Relaxed structures from a DFT study of these cases:
- Hf(NO3)4 adsorbed on a full inhibitor layer of butanethiol (bound by BuSH → C4H9S* + ½ H2; 5.7 per nm²) on bare Ru(0001)
- the reaction Hf(NO3)4 → HfN4O12* (with its ring open) at a full inhibitor layer of butanethiol (bound by BuSH → C4H9S* + ½ H2; 5.7 per nm²) on bare Ru(0001)
- the reaction [C4H9S]* + Hf(NO3)4 → NO3* + [C4H9S]Hf(NO3)3 at a full inhibitor layer of butanethiol (bound by BuSH → C4H9S* + ½ H2; 5.7 per nm²) on bare Ru(0001)
- Hf(NO3)4 adsorbed on a full inhibitor layer of butanethiol (bound by BuSH → C4H9S* + ½ H2; 5.7 per nm²), less one molecule per cell, on bare Ru(0001)
- the reaction Hf(NO3)4 → HfN4O12* (with its ring open) at a full inhibitor layer of butanethiol (bound by BuSH → C4H9S* + ½ H2; 5.7 per nm²), less one molecule per cell, on bare Ru(0001)
- the reaction [C4H9S]* + Hf(NO3)4 → NO3* + [C4H9S]Hf(NO3)3 at a full inhibitor layer of butanethiol (bound by BuSH → C4H9S* + ½ H2; 5.7 per nm²), less one molecule per cell, on bare Ru(0001)

They can include metastable forms and reference structures, such as a clean host or a free molecule. Learned potentials proposed many of the starting structures, and made any amorphous part.

A slab (C36H81HfN4O12Ru100S9), relaxed in r2SCAN+rVV10 with the first 50 atoms held:
243
Lattice="13.485 0 0 -6.7425 11.6784 0 0 0 32.5" pbc="T T F"
Ru 0 1.557 6
Ru 2.697 1.557 6
Ru 5.394 1.557 6
Ru 8.091 1.557 6
Ru 10.788 1.557 6
Ru -1.349 3.893 6
Ru 1.348 3.893 6
Ru 4.045 3.893 6
Ru 6.742 3.893 6
Ru 9.439 3.893 6
Ru -2.697 6.229 6
Ru 0 6.229 6
Ru 2.697 6.229 6
Ru 5.394 6.229 6
Ru 8.091 6.229 6
Ru -4.046 8.564 6
Ru -1.349 8.564 6
Ru 1.348 8.564 6
Ru 4.045 8.564 6
Ru 6.742 8.564 6
Ru -5.394 10.9 6
Ru -2.697 10.9 6
Ru 0 10.9 6
Ru 2.697 10.9 6
Ru 5.394 10.9 6
Ru 1.348 0.779 8.126
Ru 4.045 0.779 8.126
Ru 6.742 0.779 8.126
Ru 9.439 0.779 8.126
Ru 12.136 0.779 8.126
Ru 0 3.114 8.126
Ru 2.697 3.114 8.126
Ru 5.394 3.114 8.126
Ru 8.091 3.114 8.126
Ru 10.788 3.114 8.126
Ru -1.349 5.45 8.126
Ru 1.348 5.45 8.126
Ru 4.045 5.45 8.126
Ru 6.742 5.45 8.126
Ru 9.439 5.45 8.126
Ru -2.697 7.786 8.126
Ru 0 7.786 8.126
Ru 2.697 7.786 8.126
Ru 5.394 7.786 8.126
Ru 8.091 7.786 8.126
Ru -4.046 10.121 8.126
Ru -1.349 10.121 8.126
Ru 1.348 10.121 8.126
Ru 4.045 10.121 8.126
Ru 6.742 10.121 8.126
Ru 2.689 1.565 10.241
Ru 5.392 1.556 10.238
Ru 8.094 1.552 10.225
Ru 10.789 1.557 10.239
Ru 6.732 3.903 10.248
Ru 9.451 3.889 10.25
Ru -2.7 6.232 10.238
Ru -0.005 6.218 10.233
Ru 5.391 6.24 10.242
Ru 8.08 6.236 10.243
Ru -4.051 8.571 10.241
Ru -1.341 8.553 10.234
Ru 1.353 8.556 10.244
Ru 4.051 8.565 10.238
Ru -2.705 10.904 10.245
Ru 0.008 10.905 10.238
Ru 2.706 10.901 10.236
Ru 0.01 1.555 10.26
Ru -1.353 3.891 10.254
Ru 1.358 3.883 10.257
Ru 4.043 3.894 10.262
Ru 2.69 6.229 10.268
Ru 6.737 8.568 10.255
Ru -5.393 10.905 10.263
Ru 5.399 10.901 10.262
Ru 1.353 0.788 12.345
Ru 4.062 0.779 12.293
Ru 6.779 0.769 12.303
Ru 9.431 0.777 12.288
Ru 12.121 0.783 12.323
Ru 0.001 3.145 12.328
Ru 5.403 3.089 12.32
Ru 10.779 3.114 12.327
Ru 8.082 3.154 12.287
Ru -1.359 5.444 12.311
Ru 4.037 5.429 12.328
Ru 9.454 5.438 12.303
Ru 1.338 5.468 12.316
Ru 6.757 5.455 12.324
Ru -2.669 7.756 12.293
Ru 0.011 7.813 12.31
Ru 2.695 7.766 12.323
Ru 5.427 7.773 12.331
Ru 8.092 7.792 12.316
Ru -4.016 10.124 12.324
Ru -1.34 10.115 12.291
Ru 1.343 10.124 12.307
Ru 4.047 10.117 12.323
Ru 6.752 10.172 12.349
Ru 2.701 3.133 12.353
S 5.423 1.422 14.05
S -3.987 8.465 14.016
S 4.049 8.525 14.008
S 10.668 1.508 14.081
S -0.195 4.648 14.112
S 8.003 4.635 14.102
S 0.05 9.322 14.059
S 3.621 4.201 14.283
S -5.836 11.267 14.296
H -0.317 1.441 15.267
H 8.785 0.85 15.409
H -1.946 3.863 15.533
H 2.301 5.824 15.55
C -0.024 0.461 15.64
C 9.855 0.863 15.635
H 6.26 4.129 15.632
H 1.338 8.142 15.643
H -2.125 11.491 15.587
C 4.725 0.899 15.677
H 3.724 1.337 15.685
C 7.347 4.074 15.739
H 1.7 4.167 15.692
C 2.598 4.785 15.709
C 0.405 8.7 15.748
H 6.055 9.432 15.705
H 3.459 11.505 15.691
H 7.637 3.025 15.82
C -0.947 4.241 15.757
H 9.446 6.974 15.831
C -4.265 8.042 15.779
C 4.159 8.46 15.841
H 5.812 11.561 15.843
H 8.147 8.176 15.921
H 6.14 7.715 16.025
H -0.397 7.993 15.969
H -0.342 3.417 16.145
H 3.732 7.5 16.141
H 3.514 9.263 16.206
C 5.595 8.629 16.29
H -1.602 6.197 16.363
H 1.318 10.475 16.535
H 1.75 1.155 16.626
H -2.409 8.744 16.636
C -0.956 5.395 16.738
H -3.726 9.908 16.692
H -0.433 10.432 16.654
H 6.572 0.962 16.783
H 9.727 2.641 16.836
H 0.054 5.811 16.824
H 7.552 5.935 16.797
C -3.488 8.845 16.801
C 0.467 9.823 16.763
C 0.869 0.546 16.867
C 5.538 1.311 16.885
C 10.177 1.643 16.892
H 5.583 2.401 16.946
C 7.865 4.891 16.904
H 8.962 4.896 16.891
H 11.256 1.794 16.975
H 3.775 3.546 16.996
C 3.362 4.562 17.002
H 4.223 5.242 17.058
H -5.495 11.225 17.115
H 1.962 7.719 17.741
H -0.214 2.126 17.838
C 5.725 8.92 17.784
H 8.593 0.73 18.033
H 6.751 9.243 17.985
H 5.094 9.776 18.05
C 9.669 0.914 18.137
C 0.159 1.126 18.084
H -2.499 4.697 18.076
C -1.43 4.933 18.119
H -1.838 11.338 18.11
C 4.92 0.753 18.164
H 3.869 1.061 18.212
H 1.629 4.04 18.157
C 7.374 4.336 18.239
C 2.485 4.723 18.239
C -3.863 8.354 18.201
C 0.56 9.304 18.197
H 3.399 11.603 18.188
H 12.763 0.517 18.31
H 7.606 3.265 18.287
H 6.281 4.405 18.28
H 2.065 5.733 18.264
H 5.932 6.839 18.346
H -3.545 7.31 18.307
H 8.53 8.331 18.282
H -0.929 3.992 18.372
H -0.307 8.669 18.401
H 2.711 9.173 18.402
C 1.836 8.525 18.467
H 4.318 7.487 18.638
C 5.382 7.727 18.668
H 0.486 10.149 18.89
H -1.602 6.915 18.997
H 1.938 1.817 19.111
C -1.152 5.946 19.22
C 1.053 1.209 19.311
H -0.077 6.102 19.341
C -3.301 9.198 19.335
H -2.209 9.235 19.319
H -3.664 10.226 19.269
H 6.684 0.855 19.428
C 5.644 1.195 19.427
C 9.941 1.679 19.425
H 9.464 2.66 19.409
H 9.071 4.949 19.447
C 7.982 5.048 19.44
H 7.754 6.115 19.428
H 5.655 2.283 19.518
H 3.629 3.43 19.549
C 3.246 4.453 19.527
H 1.831 8.076 19.46
H 1.389 0.215 19.618
H 11.013 1.83 19.573
H 4.1 5.127 19.628
H 5.645 7.92 19.711
H 0.528 1.65 20.159
H -1.55 5.61 20.178
H 5.169 0.788 20.32
H 9.556 1.144 20.296
H -3.599 8.8 20.307
H 2.618 4.595 20.408
H 7.602 4.639 20.378
O 5.4 11.295 20.539
O 3.796 9.798 20.708
N 4.617 10.679 21.201
O -0.367 10.487 21.627
O 1.145 8.891 21.676
O 3.227 7.172 21.793
O 5.09 6.008 21.939
N 0.703 10.079 21.96
N 4.449 6.983 22.188
O 4.5 10.796 22.481
O 1.568 10.767 22.639
Hf 3.061 9.164 22.679
O 4.895 7.988 22.877
O 2.086 8.124 24.325
O 3.418 9.762 24.736
N 2.635 8.862 25.247
O 2.44 8.727 26.41

A slab (C36H81HfN4O12Ru100S9), relaxed in r2SCAN+rVV10 with the first 50 atoms held:
243
Lattice="13.485 0 0 -6.7425 11.6784 0 0 0 32.5" pbc="T T F"
Ru 0 1.557 6
Ru 2.697 1.557 6
Ru 5.394 1.557 6
Ru 8.091 1.557 6
Ru 10.788 1.557 6
Ru -1.349 3.893 6
Ru 1.348 3.893 6
Ru 4.045 3.893 6
Ru 6.742 3.893 6
Ru 9.439 3.893 6
Ru -2.697 6.229 6
Ru 0 6.229 6
Ru 2.697 6.229 6
Ru 5.394 6.229 6
Ru 8.091 6.229 6
Ru -4.046 8.564 6
Ru -1.349 8.564 6
Ru 1.348 8.564 6
Ru 4.045 8.564 6
Ru 6.742 8.564 6
Ru -5.394 10.9 6
Ru -2.697 10.9 6
Ru 0 10.9 6
Ru 2.697 10.9 6
Ru 5.394 10.9 6
Ru 1.348 0.779 8.126
Ru 4.045 0.779 8.126
Ru 6.742 0.779 8.126
Ru 9.439 0.779 8.126
Ru 12.136 0.779 8.126
Ru 0 3.114 8.126
Ru 2.697 3.114 8.126
Ru 5.394 3.114 8.126
Ru 8.091 3.114 8.126
Ru 10.788 3.114 8.126
Ru -1.349 5.45 8.126
Ru 1.348 5.45 8.126
Ru 4.045 5.45 8.126
Ru 6.742 5.45 8.126
Ru 9.439 5.45 8.126
Ru -2.697 7.786 8.126
Ru 0 7.786 8.126
Ru 2.697 7.786 8.126
Ru 5.394 7.786 8.126
Ru 8.091 7.786 8.126
Ru -4.046 10.121 8.126
Ru -1.349 10.121 8.126
Ru 1.348 10.121 8.126
Ru 4.045 10.121 8.126
Ru 6.742 10.121 8.126
Ru 2.688 1.568 10.244
Ru 5.393 1.553 10.238
Ru 8.093 1.551 10.223
Ru 10.787 1.555 10.237
Ru -1.352 3.89 10.249
Ru 6.731 3.902 10.247
Ru 9.449 3.89 10.246
Ru -2.702 6.232 10.235
Ru -0.004 6.225 10.233
Ru 5.391 6.242 10.24
Ru 8.081 6.235 10.242
Ru -4.051 8.572 10.239
Ru -1.342 8.554 10.244
Ru 4.053 8.567 10.238
Ru -2.705 10.904 10.244
Ru 0.009 10.904 10.241
Ru 2.704 10.9 10.235
Ru 0.013 1.555 10.262
Ru 1.36 3.884 10.258
Ru 4.039 3.894 10.265
Ru 2.693 6.228 10.272
Ru 1.353 8.556 10.253
Ru 6.737 8.567 10.258
Ru -5.391 10.909 10.262
Ru 5.399 10.9 10.26
Ru 1.353 0.791 12.347
Ru 4.058 0.778 12.292
Ru 6.778 0.766 12.303
Ru 9.429 0.777 12.286
Ru 12.121 0.78 12.32
Ru -0.007 3.135 12.328
Ru 5.4 3.086 12.317
Ru 10.779 3.118 12.319
Ru 8.081 3.153 12.283
Ru -1.339 5.44 12.291
Ru 4.051 5.416 12.328
Ru 9.454 5.433 12.304
Ru 1.322 5.483 12.314
Ru 6.752 5.454 12.32
Ru -2.667 7.75 12.299
Ru 0.01 7.826 12.32
Ru 2.699 7.767 12.329
Ru 5.422 7.777 12.333
Ru 8.086 7.791 12.316
Ru -4.016 10.116 12.326
Ru -1.345 10.112 12.291
Ru 1.347 10.118 12.313
Ru 4.048 10.118 12.321
Ru 6.752 10.174 12.347
Ru 2.699 3.141 12.366
S -4.002 8.477 14.009
S 4.068 8.551 14.026
S 5.42 1.398 14.057
S 10.678 1.519 14.069
S -0.207 4.634 14.13
S 8.009 4.639 14.089
S 0.071 9.354 14.118
S 3.643 4.22 14.31
S -5.85 11.287 14.294
H 2.474 6.132 15.173
H -0.348 1.419 15.346
H 8.773 0.889 15.387
H 1.393 7.839 15.367
H -1.988 3.841 15.51
H -1.917 5.609 15.492
H -2.223 11.404 15.479
C 9.845 0.864 15.6
C -1.324 4.701 15.622
C 2.665 5.137 15.576
C 0.508 8.413 15.649
H 6.324 9.144 15.627
H 3.413 11.495 15.628
C -0.049 0.422 15.673
C 4.736 0.783 15.658
H 6.337 4.044 15.665
C 7.429 4.043 15.738
H 1.712 4.619 15.651
H 3.787 1.318 15.757
H 7.771 3.008 15.81
H -0.318 7.717 15.811
C -4.283 8.422 15.817
H 5.795 11.499 15.845
H 6.102 7.439 15.938
C 4.286 8.554 15.861
H 8.595 7.529 15.981
H -4.896 9.307 16.008
H 3.689 7.723 16.237
C 5.751 8.435 16.233
H 3.846 9.49 16.22
H -2.371 9.236 16.382
H -2.478 7.485 16.513
H 1.547 10.02 16.63
H 6.591 0.468 16.693
H 1.703 1.113 16.695
C -3.035 8.415 16.675
C 5.644 0.998 16.848
H 9.77 2.611 16.845
H 9.036 4.958 16.837
H 4.375 5.565 16.825
H 7.555 5.908 16.795
C 0.844 0.463 16.904
C 10.214 1.609 16.862
H 11.298 1.75 16.908
H 5.893 2.06 16.943
C -0.561 4.685 16.929
C 7.941 4.887 16.885
C 3.354 5.176 16.926
C 0.765 9.286 16.859
H 0.08 3.796 16.972
H 0.11 5.551 16.982
H -0.136 9.859 17.11
H -5.485 11.143 17.095
H 4.118 3.186 17.209
H 2.405 3.348 17.531
H 2.811 5.901 17.547
C 3.375 3.844 17.667
C 6.005 8.688 17.719
H 2.065 7.846 17.769
H 7.085 8.666 17.897
H 8.671 0.653 18.014
H -0.315 1.926 17.99
H 5.684 9.705 17.974
H -1.978 11.124 18.05
C 4.972 0.518 18.132
C 9.747 0.847 18.098
H -2.149 3.821 18.1
C -1.494 4.697 18.138
H -2.154 5.57 18.072
C 1.181 8.426 18.051
C -3.435 8.546 18.144
H 3.489 11.541 18.099
C 0.132 0.941 18.166
H 3.994 1.003 18.223
C 7.519 4.304 18.231
H 0.391 7.693 18.249
H 7.843 3.259 18.286
H 6.424 4.278 18.278
H -3.949 9.504 18.281
H 12.786 0.263 18.392
H 5.602 6.668 18.399
H -4.178 7.776 18.381
H 4.236 7.763 18.605
C 5.325 7.694 18.652
H -1.515 9.199 18.925
H -1.794 7.466 19.07
C -2.278 8.444 19.125
H 1.856 1.759 19.192
C 3.65 4.017 19.156
H 2.309 9.91 19.163
H 6.785 0.323 19.312
H 4.578 4.569 19.331
C 1.478 9.217 19.314
C 5.804 0.8 19.375
C 1.072 1.017 19.361
C 10.043 1.561 19.408
H 9.571 2.546 19.442
C 8.077 5.085 19.412
H 9.17 5.088 19.396
H 7.743 6.125 19.392
H 1.559 0.054 19.534
H 11.117 1.709 19.545
H 5.969 1.874 19.497
H -0.085 3.836 19.545
C -0.731 4.714 19.455
H -0.093 5.599 19.531
H 2.846 4.582 19.635
H 0.612 9.804 19.63
H 3.736 3.059 19.671
H 5.617 7.868 19.69
H -2.626 8.585 20.149
H 1.744 8.557 20.14
H 5.312 0.432 20.277
H 9.68 0.99 20.261
H 0.546 1.303 20.274
H -1.406 4.712 20.313
H 7.76 4.652 20.363
O 8.087 9.303 20.371
O 6.116 10.15 20.867
N 7.276 9.651 21.18
O 3.095 7.434 22.016
O 3.562 9.582 22.112
O 11.224 0.441 22.269
O -1.211 2.374 22.268
N 3.824 8.329 22.316
N 12.24 1.209 22.523
O 7.443 9.561 22.457
O 4.984 8.161 22.876
Hf 5.449 10.297 22.954
O -0.267 0.552 23.066
O 4.292 10.598 24.773
O 6.32 9.893 24.901
N 5.256 10.227 25.566
O 5.173 10.204 26.749

A slab (C36H81Ru100S9), relaxed in r2SCAN+rVV10 with the first 50 atoms held:
226
Lattice="13.485 0 0 -6.7425 11.6784 0 0 0 27.5" pbc="T T F"
Ru 0 1.557 6
Ru 2.697 1.557 6
Ru 5.394 1.557 6
Ru 8.091 1.557 6
Ru 10.788 1.557 6
Ru -1.349 3.893 6
Ru 1.348 3.893 6
Ru 4.045 3.893 6
Ru 6.742 3.893 6
Ru 9.439 3.893 6
Ru -2.697 6.229 6
Ru 0 6.229 6
Ru 2.697 6.229 6
Ru 5.394 6.229 6
Ru 8.091 6.229 6
Ru -4.046 8.564 6
Ru -1.349 8.564 6
Ru 1.348 8.564 6
Ru 4.045 8.564 6
Ru 6.742 8.564 6
Ru -5.394 10.9 6
Ru -2.697 10.9 6
Ru 0 10.9 6
Ru 2.697 10.9 6
Ru 5.394 10.9 6
Ru 1.348 0.779 8.126
Ru 4.045 0.779 8.126
Ru 6.742 0.779 8.126
Ru 9.439 0.779 8.126
Ru 12.136 0.779 8.126
Ru 0 3.114 8.126
Ru 2.697 3.114 8.126
Ru 5.394 3.114 8.126
Ru 8.091 3.114 8.126
Ru 10.788 3.114 8.126
Ru -1.349 5.45 8.126
Ru 1.348 5.45 8.126
Ru 4.045 5.45 8.126
Ru 6.742 5.45 8.126
Ru 9.439 5.45 8.126
Ru -2.697 7.786 8.126
Ru 0 7.786 8.126
Ru 2.697 7.786 8.126
Ru 5.394 7.786 8.126
Ru 8.091 7.786 8.126
Ru -4.046 10.121 8.126
Ru -1.349 10.121 8.126
Ru 1.348 10.121 8.126
Ru 4.045 10.121 8.126
Ru 6.742 10.121 8.126
Ru 2.688 1.569 10.246
Ru 5.394 1.553 10.237
Ru 8.094 1.551 10.225
Ru 10.787 1.555 10.237
Ru 6.731 3.902 10.247
Ru 9.449 3.889 10.245
Ru -2.701 6.231 10.236
Ru -0.004 6.225 10.234
Ru 5.392 6.242 10.242
Ru 8.081 6.235 10.242
Ru -4.05 8.572 10.238
Ru -1.341 8.553 10.245
Ru 4.053 8.567 10.237
Ru -2.705 10.904 10.245
Ru 0.01 10.903 10.242
Ru 2.704 10.9 10.237
Ru 0.013 1.555 10.262
Ru -1.352 3.889 10.251
Ru 1.359 3.885 10.258
Ru 4.039 3.893 10.264
Ru 2.694 6.227 10.27
Ru 1.354 8.556 10.253
Ru 6.738 8.567 10.26
Ru -5.39 10.908 10.262
Ru 5.399 10.9 10.259
Ru 1.354 0.79 12.346
Ru 4.061 0.78 12.29
Ru 6.778 0.765 12.304
Ru 9.432 0.779 12.287
Ru 12.122 0.78 12.319
Ru -0.006 3.134 12.329
Ru 5.402 3.086 12.313
Ru 10.779 3.118 12.318
Ru 8.082 3.156 12.282
Ru -1.336 5.44 12.293
Ru 4.051 5.415 12.327
Ru 9.457 5.432 12.301
Ru 1.325 5.484 12.311
Ru 6.754 5.454 12.32
Ru -2.665 7.749 12.299
Ru 0.011 7.827 12.32
Ru 2.698 7.764 12.328
Ru 5.422 7.776 12.333
Ru 8.09 7.79 12.315
Ru -4.014 10.113 12.327
Ru -1.346 10.111 12.289
Ru 1.349 10.117 12.313
Ru 4.049 10.119 12.321
Ru 6.753 10.172 12.346
Ru 2.699 3.141 12.365
S -4.002 8.469 14.014
S 4.063 8.549 14.023
S 5.425 1.392 14.061
S 10.679 1.518 14.079
S -0.215 4.625 14.137
S 8 4.637 14.098
S 0.066 9.362 14.127
S 3.647 4.219 14.314
S -5.835 11.275 14.292
H 2.546 6.165 15.188
H -0.319 1.421 15.34
H 8.751 0.872 15.369
H 1.368 7.807 15.357
H -2.209 11.335 15.423
H -2.026 3.826 15.483
H -1.945 5.594 15.484
C 4.722 0.715 15.628
C 9.821 0.836 15.589
H 6.307 3.983 15.633
C -1.357 4.681 15.607
H 1.702 4.685 15.628
C 2.682 5.155 15.577
C 0.482 8.378 15.64
H 6.307 9.15 15.61
H 3.382 11.464 15.601
C -0.046 0.414 15.66
H 3.759 1.224 15.725
C 7.399 3.985 15.716
H 7.744 2.95 15.764
H -0.346 7.678 15.779
C -4.324 8.369 15.818
H 5.782 11.509 15.809
C 4.278 8.54 15.86
H 6.109 7.448 15.95
H 8.571 7.46 15.951
H -4.959 9.238 16.012
H 3.696 7.696 16.23
C 5.744 8.444 16.23
H 3.822 9.466 16.226
H -2.45 9.223 16.443
H -2.504 7.467 16.518
H 6.559 0.397 16.69
H 1.705 1.047 16.723
C -3.093 8.373 16.701
H 1.497 9.976 16.655
C 5.609 0.926 16.835
H 8.991 4.882 16.849
H 7.501 5.816 16.837
C 0.826 0.419 16.906
C 10.187 1.558 16.868
H 11.27 1.709 16.909
H 5.857 1.987 16.936
H 9.733 2.555 16.871
C -0.603 4.649 16.92
C 7.897 4.796 16.894
C 3.349 5.141 16.939
H 4.383 5.502 16.862
C 0.727 9.225 16.872
H 0.036 3.758 16.953
H 0.073 5.511 16.983
H -0.182 9.779 17.135
H -5.532 11.086 17.089
H 4.047 3.121 17.166
H 2.34 3.328 17.495
C 3.325 3.789 17.643
H 2.818 5.865 17.573
H 2.058 7.795 17.748
C 6.001 8.727 17.71
H 7.082 8.724 17.882
H 5.662 9.745 17.939
H 8.66 0.577 18.026
H -0.269 1.918 18.002
C 1.163 8.35 18.045
H -2.05 11.055 18.013
C 4.924 0.443 18.11
C 9.737 0.772 18.097
H 11.294 3.775 18.081
C -1.536 4.65 18.126
H -2.197 5.523 18.067
H 3.479 11.466 18.072
C 0.101 0.899 18.158
H 3.956 0.947 18.205
H 7.814 3.116 18.233
C 7.482 4.161 18.218
H 0.391 7.596 18.231
C -3.502 8.44 18.173
H 12.698 0.278 18.321
H 6.388 4.126 18.267
H -4.059 9.37 18.34
H 5.649 6.718 18.447
H -4.204 7.623 18.382
H 4.246 7.773 18.582
C 5.335 7.743 18.663
H -1.799 7.417 19.045
H -1.613 9.165 18.961
C 3.607 3.916 19.135
C -2.332 8.364 19.143
H 2.239 9.86 19.17
H 6.731 0.193 19.286
H 1.85 1.523 19.276
H 4.539 4.457 19.32
C 1.447 9.123 19.324
C 5.76 0.69 19.358
C 0.988 0.862 19.395
C 10.052 1.463 19.417
C -0.777 4.656 19.446
C 8.037 4.898 19.429
H 9.13 4.927 19.4
H 11.125 1.64 19.523
H 5.949 1.758 19.494
H 9.551 2.432 19.485
H -0.132 3.777 19.528
H -0.136 5.539 19.528
H 7.682 5.931 19.458
H 3.688 2.943 19.625
H 2.807 4.473 19.631
H -5.373 11.53 19.571
H 5.592 7.959 19.703
H 0.56 9.658 19.67
H 1.766 8.455 20.128
H -2.669 8.449 20.178
H 5.262 0.32 20.258
H 9.725 0.861 20.268
H 0.449 1.177 20.291
H -1.454 4.654 20.303
H 7.739 4.417 20.363

A slab (C36H81Ru100S9), relaxed in r2SCAN+rVV10 with the first 50 atoms held:
226
Lattice="13.485 0 0 -6.7425 11.6784 0 0 0 27.5" pbc="T T F"
Ru 0 1.557 6
Ru 2.697 1.557 6
Ru 5.394 1.557 6
Ru 8.091 1.557 6
Ru 10.788 1.557 6
Ru -1.349 3.893 6
Ru 1.348 3.893 6
Ru 4.045 3.893 6
Ru 6.742 3.893 6
Ru 9.439 3.893 6
Ru -2.697 6.229 6
Ru 0 6.229 6
Ru 2.697 6.229 6
Ru 5.394 6.229 6
Ru 8.091 6.229 6
Ru -4.046 8.564 6
Ru -1.349 8.564 6
Ru 1.348 8.564 6
Ru 4.045 8.564 6
Ru 6.742 8.564 6
Ru -5.394 10.9 6
Ru -2.697 10.9 6
Ru 0 10.9 6
Ru 2.697 10.9 6
Ru 5.394 10.9 6
Ru 1.348 0.779 8.126
Ru 4.045 0.779 8.126
Ru 6.742 0.779 8.126
Ru 9.439 0.779 8.126
Ru 12.136 0.779 8.126
Ru 0 3.114 8.126
Ru 2.697 3.114 8.126
Ru 5.394 3.114 8.126
Ru 8.091 3.114 8.126
Ru 10.788 3.114 8.126
Ru -1.349 5.45 8.126
Ru 1.348 5.45 8.126
Ru 4.045 5.45 8.126
Ru 6.742 5.45 8.126
Ru 9.439 5.45 8.126
Ru -2.697 7.786 8.126
Ru 0 7.786 8.126
Ru 2.697 7.786 8.126
Ru 5.394 7.786 8.126
Ru 8.091 7.786 8.126
Ru -4.046 10.121 8.126
Ru -1.349 10.121 8.126
Ru 1.348 10.121 8.126
Ru 4.045 10.121 8.126
Ru 6.742 10.121 8.126
Ru 0 1.546 10.237
Ru 2.693 1.556 10.214
Ru 8.073 1.553 10.246
Ru 10.784 1.552 10.231
Ru -1.361 3.891 10.245
Ru 1.336 3.911 10.246
Ru 6.735 3.893 10.225
Ru 9.442 3.885 10.243
Ru -2.695 6.236 10.234
Ru 2.679 6.226 10.24
Ru 5.406 6.217 10.224
Ru 8.083 6.224 10.246
Ru -1.34 8.56 10.23
Ru 1.342 8.552 10.247
Ru -5.397 10.897 10.221
Ru -2.696 10.874 10.241
Ru -0.002 10.904 10.242
Ru 2.696 10.904 10.242
Ru 5.401 1.568 10.259
Ru 4.054 3.89 10.26
Ru 0.005 6.215 10.256
Ru -4.065 8.58 10.266
Ru 4.027 8.557 10.251
Ru 6.734 8.576 10.266
Ru 5.406 10.892 10.288
Ru 4.079 0.735 12.294
Ru 6.768 0.725 12.295
Ru 1.337 0.768 12.283
Ru 9.406 0.769 12.314
Ru 12.139 0.804 12.318
Ru 0.008 3.12 12.299
Ru 2.688 3.053 12.291
Ru 8.101 3.107 12.305
Ru 10.758 3.113 12.319
Ru -1.364 5.447 12.318
Ru 4.023 5.511 12.295
Ru 6.717 5.489 12.306
Ru 9.482 5.472 12.303
Ru -2.723 7.796 12.308
Ru -0.009 7.824 12.325
Ru 2.667 7.767 12.294
Ru 5.383 7.787 12.297
Ru 8.088 7.765 12.32
Ru -3.998 10.121 12.325
Ru -1.366 10.113 12.269
Ru 1.322 10.135 12.332
Ru 3.998 10.102 12.306
Ru 6.699 10.104 12.546
Ru 5.38 3.077 12.574
Ru 1.389 5.435 12.624
S 10.72 1.542 14.043
S 3.853 2.164 14.036
S 6.903 4.014 14.005
S -0.173 4.55 14.083
S -3.96 6.967 14.09
S 5.308 9.144 14.145
S -5.385 11.09 14.113
S 0.825 8.88 14.238
S 3 5.414 14.355
H -1.215 10.085 14.803
H 3.488 7.612 15.339
H 0.644 1.25 15.438
H -2.008 6.949 15.446
C -0.387 9.664 15.391
H 0.683 11.491 15.535
C 0.57 0.177 15.625
H 6.256 11.585 15.571
C 10.072 1.24 15.748
H 9.017 1.526 15.695
C 2.96 6.715 15.667
C -3.068 6.941 15.707
H 5.999 7.503 15.735
C 6.086 8.592 15.75
H 7.144 8.852 15.667
C 3.617 2.322 15.84
C 6.685 3.945 15.824
H 1.319 4.037 15.839
C 0.229 4.127 15.832
H 1.91 6.989 15.79
H 10.13 0.155 15.879
H 2.568 2.067 16.005
H -0.214 3.139 15.973
H 3.73 3.39 16.033
H 5.661 4.28 16.006
H -0.787 8.85 16
H 6.776 2.892 16.096
H -3.278 9.046 16.066
H 5.544 1.482 16.247
H 7.654 5.821 16.233
H -3.31 5.983 16.173
C 0.278 10.74 16.226
H 8.7 4.414 16.361
H 10.744 3.072 16.646
C 7.691 4.782 16.582
C -3.457 8.101 16.595
H 2.123 9.697 16.631
H 4.226 0.436 16.674
C 4.547 1.483 16.687
H 0.096 6.105 16.687
H 11.865 1.73 16.821
C 10.803 1.993 16.84
H -4.534 8.062 16.798
H -0.499 11.23 16.819
H -4.427 11.613 16.846
H -1.36 5.141 16.863
C -0.268 5.09 16.891
C 3.528 6.11 16.948
H 4.625 6.12 16.917
H 4.335 9.001 16.916
H 5.508 10.291 16.942
C -5.507 11.457 16.925
H 3.24 5.052 16.998
C 5.409 9.201 16.962
H -5.639 10.387 17.105
C 1.362 10.258 17.185
H 1.863 11.135 17.602
H -1.614 8.111 17.7
H 0.847 1.652 17.896
C -2.685 8.073 17.91
H 0.427 8.459 17.969
C 0.693 0.586 18.102
C 4.601 2.021 18.115
H 4.935 3.065 18.079
C 7.425 4.712 18.084
H 13.092 0.446 18.162
C 10.22 1.672 18.215
H 9.149 1.906 18.209
H 1.933 6.758 18.207
C 3.025 6.783 18.217
H 3.294 7.84 18.214
C 0.183 4.628 18.275
H 1.277 4.58 18.299
H 6.406 5.064 18.284
H 5.832 7.579 18.312
C 5.976 8.664 18.275
H 7.061 8.82 18.294
C 0.807 9.418 18.327
H -2.941 10.178 18.333
H 10.292 0.591 18.386
H -0.166 3.603 18.428
H 7.45 3.664 18.407
H -2.855 7.116 18.412
H 3.586 2.047 18.531
H 6.538 1.192 18.631
H 8.36 6.585 18.633
H 9.44 5.193 18.701
C -3.069 9.215 18.834
H -0.018 9.937 18.823
C 8.418 5.527 18.897
C 5.519 1.224 19.029
H 5.178 0.191 19.132
H -4.119 9.14 19.128
H 1.567 9.202 19.081
H 10.893 3.489 19.191
H 0.001 6.542 19.293
C 1.326 0.225 19.439
H 2.412 0.333 19.405
C 10.902 2.41 19.358
H -1.418 5.513 19.44
C -0.326 5.506 19.41
H 11.946 2.102 19.458
H 3.255 5.058 19.511
C 3.535 6.115 19.487
H 4.272 9.161 19.53
C 5.352 9.318 19.502
H 5.526 10.397 19.502
H 4.624 6.166 19.557
H -2.467 9.225 19.746
H -5.631 10.868 19.711
H 5.564 1.661 20.029
H 8.236 5.436 19.97
H 0.95 0.864 20.242
H 10.405 2.215 20.31
H 0.032 5.149 20.378
H 3.125 6.589 20.381
H 5.769 8.914 20.427
